Relaxed surfaces of CuMg2InSe4 (I-42m)

Miller indices refer to the conventional cell with roughly a = 5.9 Å, c = 11.7 Å. A slab's termination, or an adsorbate's site, needn't be the most stable one. Unless it was free, the lattice is the bulk crystal's, which may come from another functional.

A (110) slab (3 Cu, 3 In, 6 Mg and 12 Se atoms), relaxed in r2SCAN with the first 8 atoms held:
24
Lattice="7.1919 0 0 -2.3662 6.7915 0 0 0 24.8554" pbc="T T F"
In 0 0 11.336
Se 0.099 2.609 11.336
Cu 2.413 3.396 11.336
Se 2.395 5.84 11.336
Se 3.579 2.567 13.317
Mg 3.596 0 13.419
Mg -1.183 3.396 13.419
Se -1.2 5.963 13.52
Se -0.058 2.453 7.034
Se 2.49 6.039 7.034
In 2.099 3.619 7.684
Cu 6.852 0.241 7.784
Mg -1.147 3.339 9.176
Se -1.141 5.921 9.2
Mg 1.295 6.776 9.176
Se 3.636 2.527 9.422
Se -0.03 2.393 15.494
In 2.358 3.434 15.482
Se 2.556 6.033 15.494
Cu -2.151 6.639 15.684
Mg 3.197 0.174 17.118
Mg 5.714 3.716 17.118
Se 3.495 2.627 17.667
Se -1.329 6.055 17.843

A (102) slab (5 Cu, 5 In, 10 Mg and 20 Se atoms), relaxed in r2SCAN:
40
Lattice="5.8912 0 0 0 16.6224 0 0 0 22.8019" pbc="T T F"
Se 1.477 8.313 7.045
Se 1.365 16.543 7.036
Se 1.508 12.404 7.063
Se 1.441 4.094 7.198
Cu 2.456 10.371 7.715
Mg 2.697 14.463 7.663
Mg 2.666 6.252 7.764
In 2.574 1.92 7.918
Se 4.407 10.432 9.116
Mg 0.136 12.443 9.148
In 0.125 8.4 9.219
Cu 0.345 16.605 9.228
Se 4.641 14.658 9.285
Mg 0.022 4.145 9.36
Se 4.611 1.913 9.461
Se 4.487 6.244 9.465
Mg 3.053 10.404 11.248
Se 1.611 4.181 11.391
Cu 2.969 6.223 11.401
Se 1.611 8.265 11.411
Se 1.5 12.456 11.426
In 3.12 14.535 11.401
Se 1.5 16.613 11.376
Mg 3.053 2.042 11.554
Se 4.487 6.202 13.336
Se 4.611 10.533 13.34
Mg 0.022 8.302 13.442
Se 4.641 14.411 13.517
In 0.125 4.047 13.583
Cu 0.345 12.464 13.573
Mg 0.136 0.003 13.654
Se 4.407 2.015 13.686
In 2.574 10.527 14.884
Mg 2.666 6.195 15.038
Cu 2.456 2.076 15.087
Mg 2.697 14.606 15.139
Se 1.441 8.353 15.604
Se 1.508 0.042 15.739
Se 1.477 4.133 15.757
Se 1.365 12.526 15.766

A (101) slab (6 Cu, 6 In, 12 Mg and 24 Se atoms), relaxed in r2SCAN with the first 22 atoms held:
48
Lattice="7.1919 0 0 -2.3662 10.7488 0 0 0 30.1323" pbc="T T F"
Se -0.099 1.58 11.824
Se 2.314 6.955 11.824
Cu 4.779 1.083 12.434
Cu 0 6.458 12.434
Se 3.613 3.143 13.044
Se -1.166 8.517 13.044
Mg 1.183 2.698 13.75
Mg 3.596 8.072 13.75
Se 0.018 4.913 14.328
Se 2.431 10.288 14.328
In 4.779 4.312 15.066
In 0 9.686 15.066
Se 1.2 1.154 15.804
Se 3.613 6.528 15.804
Mg 5.962 0.552 16.382
Mg 1.183 5.926 16.382
Se 4.68 2.664 17.088
Se -0.099 8.038 17.088
Cu 2.366 2.167 17.698
Cu 4.779 7.541 17.698
Se 1.2 4.226 18.308
Se 3.613 9.6 18.308
Se 1.335 7.655 7.548
Se 6.082 2.312 7.624
Cu 6.756 0.267 8.224
Mg -0.717 7.09 8.727
Mg 3.961 1.834 8.907
Se 2.488 3.856 8.991
Se 4.866 9.032 9.172
In 2.331 8.473 9.693
In 0.122 3.195 9.76
Se -1.146 5.382 10.536
Se 1.269 10.737 10.574
Mg 3.566 4.841 11.091
Mg -1.179 10.234 11.153
Mg 5.987 3.741 19.045
Mg 1.185 9.183 18.975
Se 2.329 0.598 19.601
Se 4.729 5.959 19.555
In 7.048 0.1 20.368
In 2.327 5.238 20.435
Se 1.049 7.521 20.965
Se 5.977 2.291 21.144
Mg 3.477 2.083 21.31
Mg -1.466 7.392 21.342
Cu 2.827 8.502 21.936
Se 2.397 3.914 22.543
Se 4.794 9.371 22.551

A (211) slab (4 Cu, 4 In, 8 Mg and 16 Se atoms), relaxed in r2SCAN with the first 12 atoms held:
32
Lattice="7.1919 0 0 -0.0467 11.006 0 0 0 24.3397" pbc="T T F"
Cu 2.366 6.286 10.383
Se 0.052 7.014 10.681
Mg 1.183 2.355 11.026
Se 5.945 3.083 11.433
In 7.145 9.429 11.668
Se 4.714 10.31 12.029
Mg 5.962 5.498 12.311
Se 3.532 6.303 12.531
Cu 4.779 1.566 12.954
Se 2.465 2.295 13.251
Mg 3.549 8.641 13.596
Se 1.119 9.37 14.004
Se 6.032 4.948 7.47
Se 4.63 0.781 7.823
Mg 1.111 5.794 8.261
Se 3.019 7.804 8.52
Cu 6.602 0.314 8.744
In 4.934 3.072 9.015
Mg 5.083 6.584 9.136
Se 2.457 3.968 9.41
Mg 3.617 10.131 9.601
Se 1.2 11.004 10.002
In 2.412 4.686 14.38
Se 7.123 5.579 14.578
Cu 6.686 7.905 14.909
Mg 1.251 0.797 15.026
Se 6.008 1.609 15.073
Mg 5.548 3.988 15.814
Se 4.68 8.466 15.896
In 4.334 10.944 16.257
Se 3.454 4.917 16.629
Se 2.325 0.813 17.275
